Relaxed surfaces of CeSiO4 (I41/amd)

Miller indices refer to the conventional cell with roughly a = 7.0 Å, c = 6.2 Å. A slab's termination, or an adsorbate's site, needn't be the most stable one. Unless it was free, the lattice is the bulk crystal's, which may come from another functional.

A (100) slab with H added as an adsorbate (6 Ce, 1 H, 24 O and 6 Si atoms, net moment 0.1 μB), relaxed in r2SCAN with the first 12 atoms held:
37
Lattice="6.2335 0 0 0 6.996 0 0 0 25.0772" pbc="T T F"
O 0.384 1.749 6.633
O 5.84 5.247 6.633
O 4.354 0.516 7.682
Si 5.431 1.749 7.735
O 4.354 2.982 7.682
O 1.869 4.014 7.683
Si 0.792 5.247 7.735
O 1.869 6.48 7.682
Ce 2.212 1.749 7.823
Ce 4.011 5.247 7.823
O 0.167 1.749 9.079
O 6.057 5.248 9.078
O 2.805 1.758 10.046
O 3.406 5.232 10.024
O 4.911 0.49 11.276
Ce 0.721 1.742 11.307
Si 3.86 1.74 11.298
O 4.902 2.999 11.334
O 1.317 3.991 11.327
Si 2.357 5.248 11.278
Ce 5.496 5.247 11.268
O 1.31 6.5 11.285
O 3.402 5.288 12.539
O 2.832 1.699 12.574
O 0.184 1.661 13.572
O 6.013 5.292 13.622
O 1.921 3.972 14.734
Ce 3.958 5.222 14.693
Ce 2.257 1.711 14.761
Si 0.858 5.184 14.825
Si 5.468 1.727 14.925
O 4.372 2.949 14.947
O 1.846 6.449 15.014
O 4.447 0.452 15.076
O 0.401 1.922 16.037
O 6.106 4.921 16.152
H 6.2 3.997 16.45

A (100) slab (6 Ce, 24 O and 6 Si atoms), relaxed in r2SCAN with the first 12 atoms held:
36
Lattice="6.2335 0 0 0 6.996 0 0 0 25.0772" pbc="T T F"
O 0.384 1.749 6.633
O 5.84 5.247 6.633
O 4.354 0.516 7.682
Si 5.431 1.749 7.735
O 4.354 2.982 7.682
O 1.869 4.014 7.683
Si 0.792 5.247 7.735
O 1.869 6.48 7.682
Ce 2.212 1.749 7.823
Ce 4.011 5.247 7.823
O 0.167 1.749 9.079
O 6.057 5.248 9.078
O 2.809 1.746 10.029
O 3.416 5.244 10.03
O 4.905 0.49 11.288
Ce 0.726 1.746 11.289
Si 3.857 1.745 11.289
O 4.905 3 11.289
O 1.319 3.988 11.288
Si 2.367 5.243 11.289
Ce 5.498 5.244 11.288
O 1.319 6.499 11.29
O 2.808 1.745 12.547
O 3.416 5.242 12.548
O 0.166 1.742 13.498
O 6.059 5.239 13.498
Ce 2.213 1.742 14.755
Si 5.432 1.742 14.841
Si 0.793 5.24 14.841
Ce 4.011 5.24 14.755
O 4.355 0.508 14.894
O 4.355 2.975 14.895
O 1.869 4.006 14.894
O 1.87 6.473 14.894
O 0.385 1.741 15.943
O 5.84 5.24 15.943
